Relaxed structures from a DFT study of an adlayer of CHC on Ru(10-15)

They can include metastable forms and reference structures, such as a clean host or a free molecule. Learned potentials proposed many of the starting structures, and made any amorphous part.

A slab (C2HRu80), relaxed in rev-vdW-DF2 with the first 40 atoms held:
83
Lattice="12.5651 0 0 -1.1695 10.7792 0 0 0 25" pbc="T T F"
Ru 6.883 0.747 6
Ru 6.591 3.442 6
Ru 6.299 6.136 6
Ru 6.006 8.831 6
Ru 0.308 0.034 6.134
Ru 0.016 2.728 6.134
Ru -0.276 5.423 6.134
Ru -0.569 8.118 6.134
Ru 4.544 1.856 6.803
Ru 4.252 4.551 6.803
Ru 3.96 7.246 6.803
Ru 3.667 9.941 6.803
Ru 10.535 1.143 6.937
Ru 10.242 3.838 6.937
Ru 9.95 6.533 6.937
Ru 9.657 9.227 6.937
Ru 2.498 0.271 7.607
Ru 2.205 2.966 7.607
Ru 1.913 5.661 7.607
Ru 1.621 8.355 7.607
Ru 8.196 2.252 7.741
Ru 7.903 4.947 7.741
Ru 7.611 7.642 7.741
Ru 7.318 10.337 7.741
Ru 0.159 1.381 8.411
Ru -0.134 4.075 8.411
Ru -0.426 6.77 8.411
Ru -0.718 9.465 8.411
Ru 6.149 0.667 8.544
Ru 5.857 3.362 8.544
Ru 5.564 6.057 8.544
Ru 5.272 8.752 8.544
Ru 10.385 2.49 9.214
Ru 10.092 5.185 9.214
Ru 9.8 7.88 9.214
Ru 9.508 10.574 9.214
Ru 3.81 1.777 9.348
Ru 3.518 4.471 9.348
Ru 3.225 7.166 9.348
Ru 2.933 9.861 9.348
Ru 8.322 0.903 9.989
Ru 8.043 3.603 10.011
Ru 7.765 6.296 10.009
Ru 7.457 8.986 10.011
Ru 1.769 0.188 10.121
Ru 1.475 2.89 10.12
Ru 1.182 5.581 10.112
Ru 0.893 8.276 10.113
Ru 6.006 2.007 10.802
Ru 5.704 4.719 10.797
Ru 5.411 7.395 10.8
Ru 5.13 10.109 10.802
Ru 11.977 1.299 10.947
Ru 11.382 6.689 10.944
Ru 11.685 3.982 10.95
Ru 11.096 9.396 10.95
Ru 3.93 0.428 11.642
Ru 3.637 3.118 11.649
Ru 3.342 5.817 11.643
Ru 3.056 8.51 11.647
Ru 9.641 2.464 11.719
Ru 9.336 5.095 11.739
Ru 9.042 7.805 11.737
Ru 8.775 10.44 11.72
Ru 1.579 1.536 12.324
Ru 1.313 4.257 12.33
Ru 0.987 6.924 12.324
Ru 0.733 9.594 12.33
Ru 7.231 3.545 12.474
Ru 6.972 6.211 12.474
Ru 6.653 8.869 12.476
Ru 7.563 0.823 12.608
Ru 11.895 2.614 13.131
Ru 11.611 5.353 13.088
Ru 11.32 8.042 13.088
Ru 11.01 10.777 13.131
C 9.488 1.029 13.2
Ru 5.321 1.941 13.235
Ru 5.017 4.637 13.232
Ru 4.728 7.327 13.236
Ru 4.443 10.027 13.235
C 10.624 1.151 14.038
H 10.532 1.143 15.138

A slab (C2HRu80), relaxed in rev-vdW-DF2 with the first 40 atoms held:
83
Lattice="12.5651 0 0 -1.1695 10.7792 0 0 0 25" pbc="T T F"
Ru 6.883 0.747 6
Ru 6.591 3.442 6
Ru 6.299 6.136 6
Ru 6.006 8.831 6
Ru 0.308 0.034 6.134
Ru 0.016 2.728 6.134
Ru -0.276 5.423 6.134
Ru -0.569 8.118 6.134
Ru 4.544 1.856 6.803
Ru 4.252 4.551 6.803
Ru 3.96 7.246 6.803
Ru 3.667 9.941 6.803
Ru 10.535 1.143 6.937
Ru 10.242 3.838 6.937
Ru 9.95 6.533 6.937
Ru 9.657 9.227 6.937
Ru 2.498 0.271 7.607
Ru 2.205 2.966 7.607
Ru 1.913 5.661 7.607
Ru 1.621 8.355 7.607
Ru 8.196 2.252 7.741
Ru 7.903 4.947 7.741
Ru 7.611 7.642 7.741
Ru 7.318 10.337 7.741
Ru 0.159 1.381 8.411
Ru -0.134 4.075 8.411
Ru -0.426 6.77 8.411
Ru -0.718 9.465 8.411
Ru 6.149 0.667 8.544
Ru 5.857 3.362 8.544
Ru 5.564 6.057 8.544
Ru 5.272 8.752 8.544
Ru 10.385 2.49 9.214
Ru 10.092 5.185 9.214
Ru 9.8 7.88 9.214
Ru 9.508 10.574 9.214
Ru 3.81 1.777 9.348
Ru 3.518 4.471 9.348
Ru 3.225 7.166 9.348
Ru 2.933 9.861 9.348
Ru 8.333 0.906 10.006
Ru 8.056 3.6 10.008
Ru 7.761 6.298 10.014
Ru 7.45 8.987 10.008
Ru 1.77 0.193 10.12
Ru 1.474 2.887 10.111
Ru 1.181 5.578 10.11
Ru 0.893 8.274 10.119
Ru 5.999 2.024 10.799
Ru 5.708 4.701 10.803
Ru 5.42 7.413 10.803
Ru 5.111 10.102 10.781
Ru 11.982 1.292 10.944
Ru 11.671 3.991 10.944
Ru 11.112 9.382 10.918
Ru 11.382 6.693 10.951
Ru 3.637 3.126 11.639
Ru 3.343 5.811 11.647
Ru 3.047 8.517 11.639
Ru 3.926 0.42 11.657
Ru 9.627 2.403 11.735
Ru 9.338 5.095 11.738
Ru 8.773 10.518 11.729
Ru 9.039 7.785 11.79
Ru 1.608 1.557 12.325
Ru 1.277 4.228 12.324
Ru 1.015 6.911 12.324
Ru 0.699 9.618 12.332
Ru 7.531 0.831 12.471
Ru 7.268 3.508 12.473
Ru 6.944 6.173 12.476
Ru 6.684 8.894 12.58
Ru 11.911 2.645 13.085
Ru 11.621 5.352 13.088
Ru 11.32 8.056 13.106
Ru 10.981 10.71 13.105
Ru 5.316 1.934 13.231
Ru 5.019 4.632 13.238
Ru 4.709 7.318 13.231
Ru 4.446 10.015 13.23
C 9.469 9.294 13.356
C 8.354 8.561 13.771
H 8.293 8.001 14.714

A slab (C8H4Ru80), relaxed in rev-vdW-DF2 with the first 40 atoms held:
92
Lattice="12.5651 0 0 -1.1695 10.7792 0 0 0 25" pbc="T T F"
Ru 6.883 0.747 6
Ru 6.591 3.442 6
Ru 6.299 6.136 6
Ru 6.006 8.831 6
Ru 0.308 0.034 6.134
Ru 0.016 2.728 6.134
Ru -0.276 5.423 6.134
Ru -0.569 8.118 6.134
Ru 4.544 1.856 6.803
Ru 4.252 4.551 6.803
Ru 3.96 7.246 6.803
Ru 3.667 9.941 6.803
Ru 10.535 1.143 6.937
Ru 10.242 3.838 6.937
Ru 9.95 6.533 6.937
Ru 9.657 9.227 6.937
Ru 2.498 0.271 7.607
Ru 2.205 2.966 7.607
Ru 1.913 5.661 7.607
Ru 1.621 8.355 7.607
Ru 8.196 2.252 7.741
Ru 7.903 4.947 7.741
Ru 7.611 7.642 7.741
Ru 7.318 10.337 7.741
Ru 0.159 1.381 8.411
Ru -0.134 4.075 8.411
Ru -0.426 6.77 8.411
Ru -0.718 9.465 8.411
Ru 6.149 0.667 8.544
Ru 5.857 3.362 8.544
Ru 5.564 6.057 8.544
Ru 5.272 8.752 8.544
Ru 10.385 2.49 9.214
Ru 10.092 5.185 9.214
Ru 9.8 7.88 9.214
Ru 9.508 10.574 9.214
Ru 3.81 1.777 9.348
Ru 3.518 4.471 9.348
Ru 3.225 7.166 9.348
Ru 2.933 9.861 9.348
Ru 8.326 0.904 9.991
Ru 8.043 3.597 10.011
Ru 7.729 6.291 10.003
Ru 7.44 8.99 10.024
Ru 1.772 0.191 10.136
Ru 1.481 2.889 10.133
Ru 1.163 5.58 10.131
Ru 0.872 8.273 10.132
Ru 6.005 2.001 10.798
Ru 5.701 4.721 10.811
Ru 5.398 7.391 10.828
Ru 5.111 10.117 10.815
Ru 11.978 1.3 10.95
Ru 11.686 4.002 10.962
Ru 11.401 6.691 10.953
Ru 11.1 9.377 10.96
Ru 3.938 0.444 11.638
Ru 3.385 5.815 11.562
Ru 3.093 8.523 11.57
Ru 9.644 2.446 11.717
Ru 3.653 3.103 11.656
Ru 9.345 5.063 11.725
Ru 9.042 7.84 11.718
Ru 8.763 10.455 11.72
Ru 1.558 1.534 12.337
Ru 1.336 4.205 12.43
Ru 0.743 9.649 12.428
Ru 7.256 3.504 12.475
Ru 1.02 6.929 12.531
Ru 6.641 8.914 12.49
Ru 7.619 0.846 12.602
Ru 6.985 6.201 12.614
Ru 11.897 2.615 13.138
Ru 11.007 10.776 13.136
Ru 5.337 1.927 13.216
Ru 11.553 5.382 13.154
C 8.89 6.429 13.226
Ru 11.266 8.001 13.154
C 9.529 1.029 13.253
Ru 4.995 4.628 13.277
Ru 4.411 10.038 13.294
C 2.411 5.653 13.391
Ru 4.645 7.316 13.352
C 2.103 8.472 13.394
C 10.653 1.16 14.093
C 10.018 6.537 14.072
C 3.521 5.742 14.265
C 3.207 8.635 14.261
H 10.572 1.154 15.193
H 9.927 6.519 15.171
H 3.445 5.683 15.363
H 3.126 8.675 15.361

A slab (C8H4Ru80), relaxed in rev-vdW-DF2 with the first 40 atoms held:
92
Lattice="12.5651 0 0 -1.1695 10.7792 0 0 0 25" pbc="T T F"
Ru 6.883 0.747 6
Ru 6.591 3.442 6
Ru 6.299 6.136 6
Ru 6.006 8.831 6
Ru 0.308 0.034 6.134
Ru 0.016 2.728 6.134
Ru -0.276 5.423 6.134
Ru -0.569 8.118 6.134
Ru 4.544 1.856 6.803
Ru 4.252 4.551 6.803
Ru 3.96 7.246 6.803
Ru 3.667 9.941 6.803
Ru 10.535 1.143 6.937
Ru 10.242 3.838 6.937
Ru 9.95 6.533 6.937
Ru 9.657 9.227 6.937
Ru 2.498 0.271 7.607
Ru 2.205 2.966 7.607
Ru 1.913 5.661 7.607
Ru 1.621 8.355 7.607
Ru 8.196 2.252 7.741
Ru 7.903 4.947 7.741
Ru 7.611 7.642 7.741
Ru 7.318 10.337 7.741
Ru 0.159 1.381 8.411
Ru -0.134 4.075 8.411
Ru -0.426 6.77 8.411
Ru -0.718 9.465 8.411
Ru 6.149 0.667 8.544
Ru 5.857 3.362 8.544
Ru 5.564 6.057 8.544
Ru 5.272 8.752 8.544
Ru 10.385 2.49 9.214
Ru 10.092 5.185 9.214
Ru 9.8 7.88 9.214
Ru 9.508 10.574 9.214
Ru 3.81 1.777 9.348
Ru 3.518 4.471 9.348
Ru 3.225 7.166 9.348
Ru 2.933 9.861 9.348
Ru 8.329 0.901 9.996
Ru 8.019 3.595 10.025
Ru 7.744 6.291 9.996
Ru 7.435 8.985 10.025
Ru 1.457 2.889 10.123
Ru 0.872 8.278 10.123
Ru 1.773 0.191 10.154
Ru 1.188 5.58 10.154
Ru 5.987 1.983 10.809
Ru 5.692 4.731 10.81
Ru 5.402 7.373 10.809
Ru 5.107 10.121 10.81
Ru 11.985 1.307 10.953
Ru 11.689 3.998 10.957
Ru 11.4 6.696 10.953
Ru 11.105 9.387 10.957
Ru 3.937 0.428 11.623
Ru 3.685 3.122 11.562
Ru 3.352 5.817 11.623
Ru 3.1 8.511 11.562
Ru 9.628 2.445 11.723
Ru 9.346 5.059 11.726
Ru 9.044 7.835 11.723
Ru 8.761 10.449 11.726
Ru 1.58 1.504 12.428
Ru 1.33 4.242 12.443
Ru 0.995 6.893 12.427
Ru 0.745 9.632 12.443
Ru 7.206 3.504 12.488
Ru 6.622 8.893 12.487
Ru 7.648 0.828 12.586
Ru 7.064 6.217 12.586
Ru 12.183 0.003 13.137
Ru 11.598 5.393 13.137
Ru 11.849 2.622 13.153
Ru 11.264 8.012 13.153
C 9.531 1.024 13.264
Ru 5.288 1.899 13.286
Ru 4.979 4.655 13.287
C 8.947 6.414 13.264
Ru 4.703 7.289 13.286
Ru 4.394 10.045 13.287
C 2.693 3.007 13.367
C 2.108 8.396 13.367
C 10.654 1.155 14.106
C 10.07 6.544 14.106
C 3.821 3.116 14.21
C 3.236 8.506 14.21
H 10.577 1.133 15.206
H 9.992 6.521 15.206
H 3.779 3.117 15.314
H 3.194 8.507 15.314

A slab (C8H4Ru80), relaxed in rev-vdW-DF2 with the first 40 atoms held:
92
Lattice="12.5651 0 0 -1.1695 10.7792 0 0 0 25" pbc="T T F"
Ru 6.883 0.747 6
Ru 6.591 3.442 6
Ru 6.299 6.136 6
Ru 6.006 8.831 6
Ru 0.308 0.034 6.134
Ru 0.016 2.728 6.134
Ru -0.276 5.423 6.134
Ru -0.569 8.118 6.134
Ru 4.544 1.856 6.803
Ru 4.252 4.551 6.803
Ru 3.96 7.246 6.803
Ru 3.667 9.941 6.803
Ru 10.535 1.143 6.937
Ru 10.242 3.838 6.937
Ru 9.95 6.533 6.937
Ru 9.657 9.227 6.937
Ru 2.498 0.271 7.607
Ru 2.205 2.966 7.607
Ru 1.913 5.661 7.607
Ru 1.621 8.355 7.607
Ru 8.196 2.252 7.741
Ru 7.903 4.947 7.741
Ru 7.611 7.642 7.741
Ru 7.318 10.337 7.741
Ru 0.159 1.381 8.411
Ru -0.134 4.075 8.411
Ru -0.426 6.77 8.411
Ru -0.718 9.465 8.411
Ru 6.149 0.667 8.544
Ru 5.857 3.362 8.544
Ru 5.564 6.057 8.544
Ru 5.272 8.752 8.544
Ru 10.385 2.49 9.214
Ru 10.092 5.185 9.214
Ru 9.8 7.88 9.214
Ru 9.508 10.574 9.214
Ru 3.81 1.777 9.348
Ru 3.518 4.471 9.348
Ru 3.225 7.166 9.348
Ru 2.933 9.861 9.348
Ru 8.306 0.903 10.007
Ru 8.008 3.599 10.006
Ru 7.739 6.295 10.008
Ru 7.434 8.979 9.99
Ru 1.77 0.198 10.143
Ru 1.443 2.879 10.127
Ru 1.189 5.58 10.142
Ru 0.893 8.275 10.135
Ru 5.997 2.013 10.827
Ru 5.699 4.709 10.825
Ru 5.418 7.404 10.809
Ru 5.126 10.099 10.808
Ru 11.982 1.307 10.976
Ru 11.694 3.98 10.966
Ru 11.399 6.688 10.966
Ru 11.102 9.398 10.965
Ru 3.941 0.414 11.638
Ru 3.664 3.122 11.551
Ru 3.349 5.828 11.634
Ru 3.049 8.519 11.65
Ru 9.626 2.418 11.722
Ru 9.343 5.159 11.702
Ru 9.074 7.748 11.7
Ru 8.755 10.476 11.719
Ru 1.058 6.923 12.348
Ru 0.706 9.622 12.347
Ru 1.614 1.506 12.44
Ru 1.294 4.269 12.433
Ru 6.951 6.215 12.491
Ru 7.568 0.801 12.615
Ru 7.231 3.54 12.635
Ru 6.685 8.87 12.624
Ru 11.611 5.313 13.133
Ru 11.329 8.084 13.128
C 9.48 1.022 13.231
Ru 11.751 2.645 13.247
C 9.145 3.839 13.22
Ru 4.712 7.329 13.232
C 8.62 8.987 13.235
Ru 4.442 10.034 13.232
Ru 10.909 10.731 13.232
Ru 5.261 1.938 13.296
Ru 4.959 4.632 13.292
C 2.658 3.019 13.358
C 10.584 1.143 14.125
C 10.276 3.993 14.069
C 9.757 9.074 14.078
C 3.771 3.142 14.222
H 10.447 1.12 15.221
H 10.164 4.057 15.167
H 9.67 8.998 15.177
H 3.705 3.13 15.323

A slab (C8H4Ru80), relaxed in rev-vdW-DF2 with the first 40 atoms held:
92
Lattice="12.5651 0 0 -1.1695 10.7792 0 0 0 25" pbc="T T F"
Ru 6.883 0.747 6
Ru 6.591 3.442 6
Ru 6.299 6.136 6
Ru 6.006 8.831 6
Ru 0.308 0.034 6.134
Ru 0.016 2.728 6.134
Ru -0.276 5.423 6.134
Ru -0.569 8.118 6.134
Ru 4.544 1.856 6.803
Ru 4.252 4.551 6.803
Ru 3.96 7.246 6.803
Ru 3.667 9.941 6.803
Ru 10.535 1.143 6.937
Ru 10.242 3.838 6.937
Ru 9.95 6.533 6.937
Ru 9.657 9.227 6.937
Ru 2.498 0.271 7.607
Ru 2.205 2.966 7.607
Ru 1.913 5.661 7.607
Ru 1.621 8.355 7.607
Ru 8.196 2.252 7.741
Ru 7.903 4.947 7.741
Ru 7.611 7.642 7.741
Ru 7.318 10.337 7.741
Ru 0.159 1.381 8.411
Ru -0.134 4.075 8.411
Ru -0.426 6.77 8.411
Ru -0.718 9.465 8.411
Ru 6.149 0.667 8.544
Ru 5.857 3.362 8.544
Ru 5.564 6.057 8.544
Ru 5.272 8.752 8.544
Ru 10.385 2.49 9.214
Ru 10.092 5.185 9.214
Ru 9.8 7.88 9.214
Ru 9.508 10.574 9.214
Ru 3.81 1.777 9.348
Ru 3.518 4.471 9.348
Ru 3.225 7.166 9.348
Ru 2.933 9.861 9.348
Ru 8.309 0.904 9.998
Ru 8.046 3.602 10.01
Ru 7.725 6.293 9.998
Ru 7.461 8.991 10.01
Ru 1.746 0.186 10.124
Ru 1.162 5.575 10.124
Ru 1.481 2.89 10.152
Ru 0.896 8.279 10.152
Ru 5.997 2.019 10.817
Ru 5.704 4.713 10.814
Ru 5.412 7.409 10.817
Ru 5.119 10.102 10.814
Ru 11.985 1.294 10.953
Ru 11.684 3.993 10.963
Ru 11.4 6.684 10.953
Ru 11.1 9.383 10.963
Ru 3.972 0.437 11.554
Ru 3.646 3.123 11.635
Ru 3.388 5.826 11.554
Ru 3.062 8.513 11.635
Ru 9.627 2.451 11.721
Ru 9.344 5.068 11.721
Ru 9.042 7.841 11.721
Ru 8.759 10.457 11.721
Ru 1.57 1.57 12.431
Ru 1.331 4.222 12.441
Ru 0.985 6.96 12.431
Ru 0.747 9.611 12.441
Ru 7.281 3.524 12.479
Ru 6.696 8.914 12.479
Ru 7.545 0.824 12.627
Ru 6.96 6.213 12.627
Ru 11.887 2.608 13.138
Ru 11.303 7.998 13.138
C 9.464 1.036 13.225
Ru 11.541 5.377 13.153
C 8.879 6.426 13.225
Ru 10.956 10.767 13.153
Ru 5.271 1.957 13.283
Ru 4.977 4.623 13.282
Ru 4.686 7.347 13.283
Ru 4.393 10.013 13.282
C 2.975 0.333 13.365
C 2.391 5.722 13.365
C 10.601 1.153 14.062
C 10.016 6.543 14.062
C 4.09 0.47 14.219
C 3.506 5.859 14.219
H 10.513 1.157 15.163
H 9.929 6.547 15.163
H 4.037 0.46 15.322
H 3.453 5.849 15.322

A slab (C12H6Ru80), relaxed in rev-vdW-DF2 with the first 40 atoms held:
98
Lattice="12.5651 0 0 -1.1695 10.7792 0 0 0 25" pbc="T T F"
Ru 6.883 0.747 6
Ru 6.591 3.442 6
Ru 6.299 6.136 6
Ru 6.006 8.831 6
Ru 0.308 0.034 6.134
Ru 0.016 2.728 6.134
Ru -0.276 5.423 6.134
Ru -0.569 8.118 6.134
Ru 4.544 1.856 6.803
Ru 4.252 4.551 6.803
Ru 3.96 7.246 6.803
Ru 3.667 9.941 6.803
Ru 10.535 1.143 6.937
Ru 10.242 3.838 6.937
Ru 9.95 6.533 6.937
Ru 9.657 9.227 6.937
Ru 2.498 0.271 7.607
Ru 2.205 2.966 7.607
Ru 1.913 5.661 7.607
Ru 1.621 8.355 7.607
Ru 8.196 2.252 7.741
Ru 7.903 4.947 7.741
Ru 7.611 7.642 7.741
Ru 7.318 10.337 7.741
Ru 0.159 1.381 8.411
Ru -0.134 4.075 8.411
Ru -0.426 6.77 8.411
Ru -0.718 9.465 8.411
Ru 6.149 0.667 8.544
Ru 5.857 3.362 8.544
Ru 5.564 6.057 8.544
Ru 5.272 8.752 8.544
Ru 10.385 2.49 9.214
Ru 10.092 5.185 9.214
Ru 9.8 7.88 9.214
Ru 9.508 10.574 9.214
Ru 3.81 1.777 9.348
Ru 3.518 4.471 9.348
Ru 3.225 7.166 9.348
Ru 2.933 9.861 9.348
Ru 8.316 0.902 10.016
Ru 8.033 3.589 10.001
Ru 7.71 6.288 10.014
Ru 7.429 8.989 10.01
Ru 1.755 0.189 10.14
Ru 1.162 5.584 10.139
Ru 1.487 2.889 10.155
Ru 0.867 8.275 10.153
Ru 5.989 2.025 10.811
Ru 5.701 4.691 10.808
Ru 5.397 7.409 10.832
Ru 5.101 10.087 10.831
Ru 11.984 1.296 10.954
Ru 11.689 4.013 10.958
Ru 11.394 6.694 10.969
Ru 11.109 9.372 10.96
Ru 3.973 0.435 11.574
Ru 3.658 3.126 11.629
Ru 3.392 5.811 11.569
Ru 3.086 8.513 11.58
Ru 9.653 2.359 11.71
Ru 9.35 5.088 11.727
Ru 9.04 7.809 11.729
Ru 8.757 10.538 11.709
Ru 1.622 1.55 12.428
Ru 1.293 4.193 12.43
Ru 7.528 0.831 12.496
Ru 1.04 6.917 12.541
Ru 0.742 9.634 12.542
Ru 7.363 3.481 12.594
Ru 6.978 6.179 12.614
Ru 6.709 8.941 12.605
Ru 11.908 2.697 13.127
Ru 10.993 10.702 13.144
C 8.89 6.416 13.233
Ru 5.287 1.966 13.283
C 9.245 3.582 13.288
Ru 5.028 4.616 13.28
Ru 11.476 5.341 13.251
Ru 11.182 8.035 13.254
C 8.589 9.228 13.257
C 2.998 0.408 13.41
C 2.4 5.63 13.384
Ru 4.656 7.318 13.357
C 2.106 8.4 13.429
Ru 4.361 10.007 13.35
C 10.371 3.701 14.131
C 9.992 6.537 14.133
C 9.712 9.373 14.11
C 3.53 5.691 14.238
C 4.103 0.561 14.276
C 3.216 8.525 14.309
H 10.289 3.644 15.23
H 9.849 6.523 15.227
H 9.609 9.416 15.208
H 3.456 5.629 15.338
H 4.018 0.6 15.375
H 3.101 8.509 15.406

A slab (C12H6Ru80), relaxed in rev-vdW-DF2 with the first 40 atoms held:
98
Lattice="12.5651 0 0 -1.1695 10.7792 0 0 0 25" pbc="T T F"
Ru 6.883 0.747 6
Ru 6.591 3.442 6
Ru 6.299 6.136 6
Ru 6.006 8.831 6
Ru 0.308 0.034 6.134
Ru 0.016 2.728 6.134
Ru -0.276 5.423 6.134
Ru -0.569 8.118 6.134
Ru 4.544 1.856 6.803
Ru 4.252 4.551 6.803
Ru 3.96 7.246 6.803
Ru 3.667 9.941 6.803
Ru 10.535 1.143 6.937
Ru 10.242 3.838 6.937
Ru 9.95 6.533 6.937
Ru 9.657 9.227 6.937
Ru 2.498 0.271 7.607
Ru 2.205 2.966 7.607
Ru 1.913 5.661 7.607
Ru 1.621 8.355 7.607
Ru 8.196 2.252 7.741
Ru 7.903 4.947 7.741
Ru 7.611 7.642 7.741
Ru 7.318 10.337 7.741
Ru 0.159 1.381 8.411
Ru -0.134 4.075 8.411
Ru -0.426 6.77 8.411
Ru -0.718 9.465 8.411
Ru 6.149 0.667 8.544
Ru 5.857 3.362 8.544
Ru 5.564 6.057 8.544
Ru 5.272 8.752 8.544
Ru 10.385 2.49 9.214
Ru 10.092 5.185 9.214
Ru 9.8 7.88 9.214
Ru 9.508 10.574 9.214
Ru 3.81 1.777 9.348
Ru 3.518 4.471 9.348
Ru 3.225 7.166 9.348
Ru 2.933 9.861 9.348
Ru 8.297 0.902 10.018
Ru 8.014 3.603 10.006
Ru 7.753 6.295 10.003
Ru 7.428 8.98 10.003
Ru 1.453 2.879 10.141
Ru 0.879 8.275 10.14
Ru 1.746 0.192 10.152
Ru 1.192 5.582 10.154
Ru 5.979 2.015 10.832
Ru 5.705 4.716 10.813
Ru 5.413 7.401 10.812
Ru 5.106 10.098 10.832
Ru 11.977 1.296 10.968
Ru 11.693 3.975 10.957
Ru 11.398 6.693 10.956
Ru 11.106 9.399 10.961
Ru 3.966 0.433 11.582
Ru 3.677 3.137 11.568
Ru 3.362 5.813 11.636
Ru 3.101 8.511 11.571
Ru 9.625 2.42 11.729
Ru 9.348 5.151 11.706
Ru 9.067 7.756 11.709
Ru 8.748 10.481 11.73
Ru 1.281 4.265 12.434
Ru 1.038 6.917 12.427
Ru 1.62 1.55 12.539
Ru 7.012 6.219 12.481
Ru 0.743 9.614 12.538
Ru 7.572 0.825 12.604
Ru 7.277 3.571 12.616
Ru 6.698 8.858 12.614
Ru 11.616 5.306 13.126
Ru 11.276 8.078 13.144
C 9.473 1.027 13.245
Ru 11.759 2.638 13.248
C 9.174 3.844 13.254
Ru 5.002 4.649 13.273
Ru 4.709 7.316 13.276
C 8.606 8.999 13.252
Ru 10.888 10.717 13.257
C 2.981 0.332 13.425
Ru 5.241 1.942 13.359
C 2.671 3.096 13.387
C 2.135 8.329 13.405
Ru 4.368 10.021 13.36
C 10.579 1.148 14.139
C 10.299 4 14.101
C 9.733 9.093 14.107
C 4.095 0.451 14.301
C 3.779 3.281 14.25
C 3.245 8.42 14.275
H 10.442 1.134 15.234
H 10.196 4.053 15.199
H 9.638 9.022 15.205
H 3.687 3.322 15.349
H 3.982 0.446 15.398
H 3.164 8.356 15.373

A slab (C12H6Ru80), relaxed in rev-vdW-DF2 with the first 40 atoms held:
98
Lattice="12.5651 0 0 -1.1695 10.7792 0 0 0 25" pbc="T T F"
Ru 6.883 0.747 6
Ru 6.591 3.442 6
Ru 6.299 6.136 6
Ru 6.006 8.831 6
Ru 0.308 0.034 6.134
Ru 0.016 2.728 6.134
Ru -0.276 5.423 6.134
Ru -0.569 8.118 6.134
Ru 4.544 1.856 6.803
Ru 4.252 4.551 6.803
Ru 3.96 7.246 6.803
Ru 3.667 9.941 6.803
Ru 10.535 1.143 6.937
Ru 10.242 3.838 6.937
Ru 9.95 6.533 6.937
Ru 9.657 9.227 6.937
Ru 2.498 0.271 7.607
Ru 2.205 2.966 7.607
Ru 1.913 5.661 7.607
Ru 1.621 8.355 7.607
Ru 8.196 2.252 7.741
Ru 7.903 4.947 7.741
Ru 7.611 7.642 7.741
Ru 7.318 10.337 7.741
Ru 0.159 1.381 8.411
Ru -0.134 4.075 8.411
Ru -0.426 6.77 8.411
Ru -0.718 9.465 8.411
Ru 6.149 0.667 8.544
Ru 5.857 3.362 8.544
Ru 5.564 6.057 8.544
Ru 5.272 8.752 8.544
Ru 10.385 2.49 9.214
Ru 10.092 5.185 9.214
Ru 9.8 7.88 9.214
Ru 9.508 10.574 9.214
Ru 3.81 1.777 9.348
Ru 3.518 4.471 9.348
Ru 3.225 7.166 9.348
Ru 2.933 9.861 9.348
Ru 8.323 0.91 9.999
Ru 8.021 3.596 10.017
Ru 7.721 6.286 10.011
Ru 7.418 8.986 10.015
Ru 1.456 2.888 10.133
Ru 1.169 5.582 10.144
Ru 0.867 8.273 10.146
Ru 1.777 0.192 10.161
Ru 5.991 2 10.811
Ru 5.684 4.712 10.829
Ru 5.401 7.396 10.832
Ru 5.115 10.114 10.808
Ru 11.985 1.295 10.958
Ru 11.688 4.002 10.952
Ru 11.398 6.69 10.958
Ru 11.102 9.376 10.97
Ru 3.945 0.426 11.631
Ru 3.68 3.11 11.575
Ru 3.387 5.824 11.582
Ru 3.092 8.529 11.572
Ru 9.645 2.455 11.71
Ru 9.349 5.06 11.711
Ru 9.043 7.786 11.728
Ru 8.76 10.508 11.724
Ru 1.597 1.518 12.428
Ru 0.711 9.659 12.443
Ru 7.236 3.497 12.499
Ru 1.357 4.225 12.538
Ru 1.034 6.925 12.536
Ru 7.648 0.871 12.589
Ru 7.007 6.179 12.607
Ru 6.68 8.933 12.614
Ru 11.876 2.627 13.144
Ru 11.574 5.376 13.147
Ru 11.178 8.022 13.248
C 8.603 9.12 13.235
Ru 10.919 10.718 13.232
C 9.515 1.161 13.282
Ru 5.298 1.905 13.284
C 8.908 6.3 13.257
Ru 4.43 10.044 13.28
C 2.717 2.941 13.411
Ru 4.942 4.626 13.352
C 2.417 5.715 13.434
Ru 4.66 7.326 13.357
C 2.081 8.479 13.385
C 10.635 1.293 14.133
C 10.036 6.408 14.11
C 9.708 9.237 14.13
C 3.201 8.665 14.236
C 3.831 3.001 14.275
C 3.517 5.843 14.32
H 10.543 1.314 15.233
H 9.943 6.35 15.208
H 9.57 9.223 15.225
H 3.115 8.717 15.336
H 3.756 2.949 15.374
H 3.402 5.828 15.416
